Relaxed structures: R-3c LaAlO3(10-14) on Pnma NdGaO3(100)

1 cell of LaAlO3(10-14) on 1 of NdGaO3(100), with [1-210] along [001]; the film is strained by +2.0% and +1.4% in the plane and −0.7% along its normal. The learned potential PET-MAD placed the film on the substrate, for up to three pairs of terminations. DFT then relaxed up to 6 Å on each side of the interface, with the rest of the substrate held and the rest of the film rigid, and the same atoms of each slab alone.

The interface (14 Al, 14 Ga, 14 La, 14 Nd and 84 O atoms), relaxed in r2SCAN+rVV10:
140
Lattice="5.4229 0 0 0 7.7085 0 0 0 50.4" pbc="T T F"
O 1.984 3.812 6.572
O 3.697 0.007 6.652
O 5.233 5.607 7.524
O 0.142 1.932 7.553
Ga 0.359 3.797 7.569
Nd 2.819 5.686 7.614
Ga 5.248 0.01 7.672
Nd 2.759 1.866 7.717
O 1.468 7.464 8.632
O 4.043 3.631 9.068
O 1.304 4.028 9.166
O 4.267 0.162 9.329
Nd 0.033 5.751 10.227
O 2.339 1.871 10.324
Ga 2.691 3.796 10.45
O 2.999 5.784 10.426
Ga 2.711 0.015 10.468
Nd 5.378 1.989 10.533
O 1.136 7.416 11.586
O 1.176 4.145 11.707
O 3.857 0.33 12.044
O 3.857 3.524 12.044
Nd 2.655 5.781 12.96
O 0.434 1.927 13.109
Ga 0 0 13.204
Ga 0 3.854 13.204
O 4.989 5.781 13.298
Nd 2.768 1.927 13.447
O 1.566 4.184 14.364
O 1.566 7.379 14.364
O 4.277 0.33 14.795
O 4.277 3.524 14.795
Nd 0.056 5.781 15.711
O 2.278 1.927 15.86
Ga 2.712 0 15.955
Ga 2.712 3.854 15.955
O 3.145 5.781 16.05
Nd 5.367 1.927 16.199
O 1.146 4.184 17.115
O 1.146 7.379 17.115
O 3.857 0.33 17.546
O 3.857 3.524 17.546
Nd 2.655 5.781 18.462
O 0.434 1.927 18.612
Ga 0 0 18.706
Ga 0 3.854 18.706
O 4.989 5.781 18.801
Nd 2.768 1.927 18.95
O 1.566 4.184 19.866
O 1.566 7.379 19.866
O 4.276 0.33 20.27
O 4.276 3.528 20.282
Nd 0.062 5.782 21.237
O 2.284 1.924 21.379
Ga 2.719 3.868 21.449
Ga 2.725 7.691 21.443
O 3.15 5.778 21.572
Nd 5.367 1.93 21.672
O 1.176 4.171 22.635
O 1.206 7.376 22.664
O 3.91 0.337 22.954
O 3.886 3.521 22.993
O 0.384 1.917 24.148
Nd 2.655 5.781 24.057
Ga 5.412 3.868 24.179
Ga 5.4 7.677 24.172
Nd 2.746 1.922 24.34
O 5.017 5.769 24.259
O 1.53 4.081 25.399
O 1.454 7.451 25.473
O 4.091 0.25 25.601
O 4.166 3.579 25.68
La 0.015 5.768 26.828
O 2.451 1.909 26.866
La 5.422 1.897 26.918
Al 2.723 3.859 26.872
O 2.986 5.761 26.888
Al 2.736 7.666 26.87
O 1.259 3.999 28.085
O 4.087 0.133 28.189
O 1.376 7.522 28.202
O 3.967 3.676 28.307
O 0.201 1.9 29.521
La 2.721 1.895 29.534
Al 0.007 3.837 29.522
La 2.718 5.758 29.513
O 5.234 5.753 29.534
Al 5.413 7.671 29.525
O 1.465 3.945 30.746
O 4.004 0.094 30.79
O 1.292 7.557 30.909
O 4.181 3.701 30.952
La 0.01 1.891 32.174
O 2.569 1.892 32.173
Al 2.719 3.819 32.174
La 0.006 5.745 32.173
O 2.869 5.746 32.175
Al 2.719 7.673 32.174
O 4.177 0.063 33.399
O 1.26 3.916 33.4
O 3.971 3.714 33.601
O 1.467 7.57 33.601
O 0.158 1.885 34.826
La 2.717 1.884 34.825
Al 0.007 3.812 34.825
La 2.721 5.738 34.825
O 5.28 5.739 34.824
Al 0.007 7.666 34.825
O 3.971 0.054 36.051
O 1.466 3.91 36.051
O 4.178 3.708 36.252
O 1.259 7.561 36.252
La 0.01 1.876 37.477
O 2.569 1.878 37.476
Al 2.719 3.804 37.477
La 0.006 5.731 37.476
O 2.869 5.732 37.478
Al 2.719 7.659 37.477
O 4.125 3.704 38.745
O 1.314 7.56 38.746
O 4.041 0.05 38.846
O 1.398 3.903 38.848
O 0.134 1.886 40.145
La 2.72 1.869 40.12
Al 5.408 3.808 40.131
La 2.717 5.723 40.12
O 5.306 5.739 40.143
Al 0.029 7.662 40.13
O 3.937 3.737 41.232
O 1.499 7.59 41.232
O 4.167 0.034 41.688
O 1.27 3.888 41.694
Al 2.946 3.809 42.715
Al 2.492 7.664 42.714
La 0.027 1.901 42.843
O 2.639 1.898 42.807
O 2.801 5.756 42.807
La 5.41 5.758 42.844
O 4.424 3.788 43.791
O 1.01 7.644 43.787

The strained slab of R-3c LaAlO3(10-14) alone (14 Al, 14 La and 42 O atoms), relaxed in r2SCAN+rVV10:
70
Lattice="5.4229 0 0 0 7.7085 0 0 0 32" pbc="T T F"
O 1.02 3.833 7.033
O 4.418 7.687 7.031
La 0.02 1.876 7.964
O 2.66 1.881 8.014
O 2.782 5.733 8.016
La 5.418 5.73 7.964
Al 2.492 3.818 8.104
Al 2.948 7.673 8.104
O 4.175 3.755 9.116
O 1.266 7.612 9.112
O 3.932 0.027 9.586
O 1.509 3.879 9.587
O 0.125 1.891 10.668
La 2.719 1.896 10.699
Al 0.035 3.822 10.687
La 2.721 5.749 10.699
O 5.316 5.746 10.665
Al 5.404 7.676 10.688
O 4.038 3.731 11.964
O 1.402 7.583 11.964
O 4.124 0.072 12.074
O 1.315 3.928 12.074
La 0.01 1.896 13.348
O 2.569 1.897 13.347
Al 2.719 3.824 13.348
La 0.006 5.75 13.348
O 2.87 5.751 13.349
Al 2.72 7.678 13.348
O 4.178 0.068 14.574
O 1.26 3.921 14.574
O 3.971 3.72 14.775
O 1.468 7.575 14.775
O 0.158 1.89 16.001
La 2.718 1.889 15.999
Al 0.008 3.817 16
La 2.722 5.743 16
O 5.281 5.744 15.999
Al 0.008 7.671 16
O 3.972 0.059 17.225
O 1.466 3.915 17.225
O 4.179 3.714 17.427
O 1.26 7.566 17.427
La 0.01 1.881 18.651
O 2.569 1.883 18.65
Al 2.719 3.809 18.651
La 0.006 5.736 18.651
O 2.87 5.737 18.652
Al 2.72 7.664 18.651
O 4.126 3.709 19.919
O 1.315 7.565 19.92
O 4.042 0.055 20.02
O 1.399 3.908 20.023
O 0.134 1.891 21.319
La 2.721 1.874 21.294
Al 5.409 3.813 21.305
La 2.718 5.729 21.294
O 5.307 5.744 21.317
Al 0.03 7.667 21.305
O 3.938 3.743 22.407
O 1.5 7.595 22.406
O 4.167 0.039 22.862
O 1.271 3.894 22.869
Al 2.947 3.815 23.889
Al 2.492 7.669 23.889
La 0.028 1.906 24.017
O 2.64 1.903 23.981
O 2.802 5.761 23.981
La 5.41 5.763 24.018
O 4.425 3.793 24.965
O 1.01 7.649 24.961

The interface (14 Al, 14 Ga, 14 La, 14 Nd and 84 O atoms), relaxed in r2SCAN+rVV10:
140
Lattice="5.4229 0 0 0 7.7085 0 0 0 50.4" pbc="T T F"
O 1.984 3.812 6.585
O 3.697 0.007 6.666
O 5.233 5.607 7.538
O 0.142 1.932 7.566
Ga 0.359 3.797 7.582
Nd 2.819 5.686 7.627
Ga 5.248 0.01 7.685
Nd 2.759 1.866 7.73
O 1.468 7.464 8.645
O 4.043 3.631 9.081
O 1.304 4.028 9.179
O 4.267 0.162 9.342
Nd 0.033 5.751 10.24
O 2.339 1.871 10.337
O 2.999 5.784 10.439
Ga 2.711 0.015 10.482
Nd 5.378 1.989 10.546
Ga 2.691 3.796 10.463
O 1.136 7.416 11.6
O 1.176 4.145 11.72
O 3.857 0.33 12.057
O 3.857 3.524 12.057
Nd 2.655 5.781 12.973
O 0.434 1.927 13.123
Ga 0 0 13.217
Ga 0 3.854 13.217
O 4.989 5.781 13.312
Nd 2.768 1.927 13.461
O 1.566 4.184 14.377
O 1.566 7.379 14.377
O 4.277 0.33 14.808
O 4.277 3.524 14.808
Nd 0.056 5.781 15.725
O 2.278 1.927 15.874
Ga 2.712 0 15.968
Ga 2.712 3.854 15.968
O 3.145 5.781 16.063
Nd 5.367 1.927 16.212
O 1.146 4.184 17.128
O 1.146 7.379 17.128
O 3.857 0.33 17.56
O 3.857 3.524 17.56
Nd 2.655 5.781 18.476
O 0.434 1.927 18.625
Ga 0 0 18.72
Ga 0 3.854 18.72
O 4.989 5.781 18.814
Nd 2.768 1.927 18.963
O 1.566 4.184 19.88
O 1.566 7.379 19.88
O 4.276 0.326 20.295
O 4.276 3.525 20.284
Nd 0.062 5.781 21.25
O 2.284 1.93 21.392
Ga 2.725 3.872 21.457
Ga 2.719 7.694 21.463
O 3.15 5.784 21.586
Nd 5.366 1.924 21.686
O 1.177 7.391 22.649
O 1.205 4.186 22.677
O 3.885 0.333 23.006
O 3.909 3.517 22.968
Nd 2.655 5.78 24.071
O 0.383 1.936 24.162
Ga 5.399 3.886 24.185
Ga 5.412 7.694 24.193
O 5.017 5.793 24.273
Nd 2.746 1.932 24.354
O 1.529 7.481 25.412
O 1.455 4.111 25.486
O 4.092 3.604 25.615
O 4.166 0.274 25.694
La 0.015 5.794 26.842
O 2.452 1.945 26.88
La 5.422 1.956 26.932
Al 2.736 3.896 26.884
O 2.986 5.801 26.902
Al 2.722 7.703 26.886
O 1.259 7.563 28.098
O 4.087 3.721 28.202
O 1.377 4.04 28.217
O 3.967 0.177 28.321
Al 0.007 0.017 29.536
O 0.201 1.953 29.535
La 2.721 1.959 29.547
Al 5.413 3.891 29.539
La 2.718 5.804 29.527
O 5.234 5.809 29.548
O 4.003 3.76 30.803
O 1.466 7.617 30.758
O 1.291 4.005 30.925
O 4.182 0.152 30.967
Al 2.719 0.035 32.188
La 0.01 1.962 32.188
O 2.569 1.961 32.187
Al 2.719 3.889 32.188
La 0.006 5.817 32.187
O 2.869 5.816 32.189
O 4.177 3.791 33.413
O 1.26 7.646 33.413
O 3.971 0.139 33.615
O 1.467 3.992 33.614
Al 0.007 0.042 34.839
O 0.158 1.969 34.84
La 2.717 1.97 34.839
Al 0.007 3.896 34.839
La 2.721 5.824 34.839
O 5.28 5.823 34.838
O 3.971 3.799 36.065
O 1.466 7.652 36.065
O 4.178 0.145 36.266
O 1.259 4.001 36.266
Al 2.719 0.05 37.491
La 0.01 1.977 37.49
O 2.569 1.976 37.49
Al 2.719 3.903 37.491
La 0.006 5.831 37.49
O 2.869 5.83 37.492
O 4.24 3.826 38.645
O 1.196 7.683 38.644
O 3.931 0.127 38.971
O 1.507 3.98 38.971
Al 0.005 0.055 40.142
La 2.709 1.988 40.127
Al 0.009 3.909 40.144
La 2.729 5.843 40.127
O 0.095 1.985 40.158
O 5.344 5.837 40.155
O 1.528 0.01 41.187
O 3.909 3.866 41.188
O 4.202 0.103 41.745
O 1.236 3.958 41.751
Al 2.505 0.057 42.697
Al 2.933 3.911 42.698
O 2.667 1.992 42.785
O 2.773 5.848 42.787
La 0.024 1.996 42.859
La 5.415 5.853 42.858
O 1.034 0.042 43.773
O 4.401 3.895 43.777

The strained slab of R-3c LaAlO3(10-14) alone (14 Al, 14 La and 42 O atoms), relaxed in r2SCAN+rVV10:
70
Lattice="5.4229 0 0 0 7.7085 0 0 0 32" pbc="T T F"
O 4.396 0.029 7.058
O 1.043 3.884 7.058
La 0.017 1.937 7.962
O 2.68 1.939 8.046
O 2.76 5.793 8.047
La 5.422 5.791 7.963
Al 2.935 0.019 8.134
Al 2.504 3.873 8.134
O 4.205 3.835 9.074
O 1.234 7.69 9.073
O 3.904 0.058 9.645
O 1.536 3.912 9.645
Al 0.007 0.022 10.689
O 0.09 1.948 10.667
La 2.711 1.942 10.703
Al 0.009 3.877 10.688
La 2.728 5.796 10.703
O 5.35 5.802 10.665
O 3.927 3.807 11.854
O 1.512 7.66 11.854
O 4.242 0.103 12.188
O 1.197 3.958 12.188
Al 2.719 0.029 13.348
La 0.01 1.957 13.348
O 2.569 1.956 13.347
Al 2.719 3.883 13.348
La 0.006 5.811 13.348
O 2.869 5.811 13.349
O 4.178 3.785 14.573
O 1.26 7.641 14.574
O 3.971 0.134 14.775
O 1.467 3.987 14.775
Al 0.008 0.036 15.999
O 0.158 1.964 16
La 2.718 1.964 15.999
Al 0.008 3.891 15.999
La 2.722 5.819 15.999
O 5.281 5.817 15.998
O 3.972 3.794 17.225
O 1.466 7.647 17.225
O 4.179 0.14 17.426
O 1.26 3.995 17.427
O 2.569 1.971 18.65
Al 2.719 0.044 18.651
La 0.01 1.972 18.651
Al 2.719 3.898 18.651
La 0.006 5.826 18.65
O 2.869 5.825 18.652
O 4.241 3.821 19.805
O 1.197 7.677 19.805
O 3.931 0.122 20.131
O 1.508 3.975 20.131
Al 0.006 0.05 21.303
O 0.096 1.98 21.318
La 2.709 1.982 21.287
Al 0.01 3.904 21.304
La 2.729 5.837 21.288
O 5.344 5.832 21.316
O 1.528 0.005 22.347
O 3.909 3.861 22.349
O 4.203 0.098 22.905
O 1.236 3.953 22.912
Al 2.506 0.052 23.857
O 2.667 1.987 23.945
Al 2.934 3.906 23.859
O 2.774 5.843 23.947
La 0.025 1.991 24.019
La 5.416 5.847 24.019
O 1.035 0.037 24.934
O 4.401 3.89 24.938

The interface (14 Al, 14 Ga, 14 La, 14 Nd and 84 O atoms), relaxed in r2SCAN+rVV10:
140
Lattice="5.4229 0 0 0 7.7085 0 0 0 50.4" pbc="T T F"
O 3.697 0.007 6.644
O 1.984 3.812 6.563
O 0.142 1.932 7.544
O 5.233 5.607 7.516
Ga 0.359 3.797 7.56
Nd 2.819 5.686 7.605
Ga 5.248 0.01 7.663
Nd 2.759 1.866 7.708
O 1.468 7.464 8.623
O 4.043 3.631 9.059
O 1.304 4.028 9.157
O 4.267 0.162 9.32
Nd 0.033 5.751 10.219
O 2.339 1.871 10.315
Ga 2.691 3.796 10.441
O 2.999 5.784 10.417
Ga 2.711 0.015 10.46
Nd 5.378 1.989 10.524
O 1.136 7.416 11.578
O 1.176 4.145 11.698
O 3.857 0.33 12.035
O 3.857 3.524 12.035
Nd 2.655 5.781 12.951
O 0.434 1.927 13.101
Ga 0 0 13.195
Ga 0 3.854 13.195
O 4.989 5.781 13.29
Nd 2.768 1.927 13.439
O 1.566 4.184 14.355
O 1.566 7.379 14.355
O 4.277 0.33 14.787
O 4.277 3.524 14.787
Nd 0.056 5.781 15.703
Ga 2.712 0 15.946
O 2.278 1.927 15.852
Ga 2.712 3.854 15.946
O 3.145 5.781 16.041
Nd 5.367 1.927 16.19
O 1.146 4.184 17.106
O 1.146 7.379 17.106
O 3.857 0.33 17.538
O 3.857 3.524 17.538
Nd 2.655 5.781 18.454
O 0.434 1.927 18.603
Ga 0 0 18.698
Ga 0 3.854 18.698
O 4.989 5.781 18.792
Nd 2.768 1.927 18.941
O 1.566 4.184 19.858
O 1.566 7.379 19.858
O 4.276 0.329 20.261
O 4.276 3.528 20.273
Nd 0.062 5.782 21.229
O 2.283 1.924 21.37
Ga 2.718 3.868 21.441
Ga 2.725 7.69 21.435
O 3.149 5.778 21.564
Nd 5.366 1.93 21.663
O 1.175 4.17 22.626
O 1.206 7.375 22.657
O 3.911 0.338 22.944
O 3.884 3.52 22.985
Nd 2.654 5.781 24.05
O 0.382 1.916 24.14
Ga 5.41 3.867 24.171
O 5.016 5.768 24.25
Ga 5.398 7.675 24.163
Nd 2.744 1.921 24.331
O 1.529 4.08 25.389
O 1.449 7.449 25.467
O 4.086 0.248 25.589
O 4.165 3.578 25.672
La 0.012 5.766 26.82
O 2.449 1.908 26.857
La 5.419 1.895 26.909
Al 2.72 3.858 26.863
O 2.982 5.759 26.88
Al 2.733 7.665 26.862
O 1.255 3.996 28.074
O 4.086 0.131 28.178
O 1.376 7.521 28.196
O 3.963 3.674 28.299
O 0.197 1.899 29.512
La 2.717 1.892 29.525
Al 0.004 3.835 29.513
La 2.715 5.756 29.505
O 5.232 5.751 29.525
Al 5.41 7.67 29.517
O 1.463 3.942 30.736
O 3.998 0.091 30.779
O 4.178 3.7 30.944
O 1.286 7.555 30.903
La 0.006 1.889 32.165
O 2.565 1.89 32.164
Al 2.715 3.817 32.165
La 0.002 5.743 32.165
O 2.865 5.744 32.166
Al 2.715 7.671 32.165
O 4.173 0.061 33.391
O 1.256 3.914 33.391
O 3.967 3.712 33.592
O 1.463 7.568 33.592
O 0.154 1.883 34.818
La 2.714 1.882 34.816
Al 0.004 3.81 34.817
La 2.717 5.736 34.817
O 5.277 5.737 34.816
Al 0.004 7.663 34.817
O 3.967 0.052 36.042
O 1.462 3.908 36.042
O 4.175 3.706 36.243
O 1.256 7.559 36.244
La 0.006 1.874 37.468
O 2.565 1.876 37.467
Al 2.715 3.802 37.468
La 0.002 5.728 37.468
O 2.865 5.729 37.469
Al 2.715 7.657 37.468
O 4.229 0.038 38.63
O 4.059 3.706 38.785
O 1.342 3.901 38.784
O 1.496 7.555 38.931
O 0.155 1.868 40.109
La 2.679 1.894 40.08
Al 5.415 3.796 40.122
La 2.678 5.692 40.131
O 5.318 5.729 40.142
Al 0.009 7.654 40.122
O 3.902 0.044 41.19
O 3.996 3.692 41.29
O 1.313 3.859 41.572
O 1.226 7.592 41.69
Al 2.882 3.773 42.696
Al 2.852 7.674 42.663
O 2.53 1.882 42.826
La 5.337 1.869 42.807
O 2.721 5.714 42.754
La 5.288 5.717 42.852
O 4.337 7.674 43.737
O 4.362 3.774 43.8

The strained slab of R-3c LaAlO3(10-14) alone (14 Al, 14 La and 42 O atoms), relaxed in r2SCAN+rVV10:
70
Lattice="5.4229 0 0 0 7.7085 0 0 0 32" pbc="T T F"
O 4.355 7.705 7.016
O 4.339 3.804 7.08
La 5.309 5.761 7.935
O 2.522 1.892 7.987
La 5.355 1.895 7.994
Al 2.859 3.804 8.147
O 2.715 5.763 8.051
Al 2.885 7.706 8.116
O 1.227 3.894 9.12
O 1.299 7.615 9.212
O 3.983 0.086 9.525
O 3.897 3.726 9.622
O 0.16 1.903 10.692
La 2.682 1.881 10.736
Al 0.007 3.825 10.688
O 5.31 5.75 10.66
La 2.678 5.776 10.675
Al 5.41 7.682 10.688
O 1.495 3.93 11.876
O 4.063 0.071 12.029
O 1.347 7.573 12.017
O 4.226 3.73 12.178
La 0.005 1.893 13.349
O 2.564 1.895 13.348
Al 2.713 3.821 13.35
La 0.001 5.748 13.349
Al 2.714 7.676 13.35
O 2.864 5.749 13.35
O 4.172 0.065 14.575
O 1.255 3.918 14.575
O 3.966 3.717 14.777
O 1.462 7.572 14.776
O 0.152 1.887 16.002
La 2.712 1.886 16
Al 0.002 3.814 16.001
La 2.716 5.74 16.001
O 5.275 5.742 16
Al 0.002 7.668 16.001
O 3.966 0.057 17.227
O 1.461 3.912 17.226
O 4.173 3.711 17.428
O 1.254 7.564 17.428
La 0.005 1.879 18.652
O 2.564 1.88 18.651
Al 2.713 3.806 18.652
La 0.001 5.733 18.652
O 2.864 5.734 18.653
Al 2.714 7.661 18.652
O 4.228 0.043 19.814
O 4.058 3.711 19.97
O 1.341 3.906 19.968
O 1.494 7.559 20.116
O 0.153 1.873 21.293
La 2.678 1.899 21.264
Al 5.413 3.8 21.306
La 2.676 5.697 21.315
O 5.317 5.734 21.327
Al 0.008 7.659 21.306
O 3.901 0.049 22.374
O 3.994 3.696 22.475
O 1.312 3.864 22.757
O 1.225 7.596 22.874
Al 2.85 7.679 23.847
Al 2.881 3.777 23.881
O 2.72 5.719 23.939
O 2.528 1.886 24.01
La 5.336 1.873 23.991
La 5.287 5.721 24.036
O 4.336 7.679 24.921
O 4.36 3.779 24.985
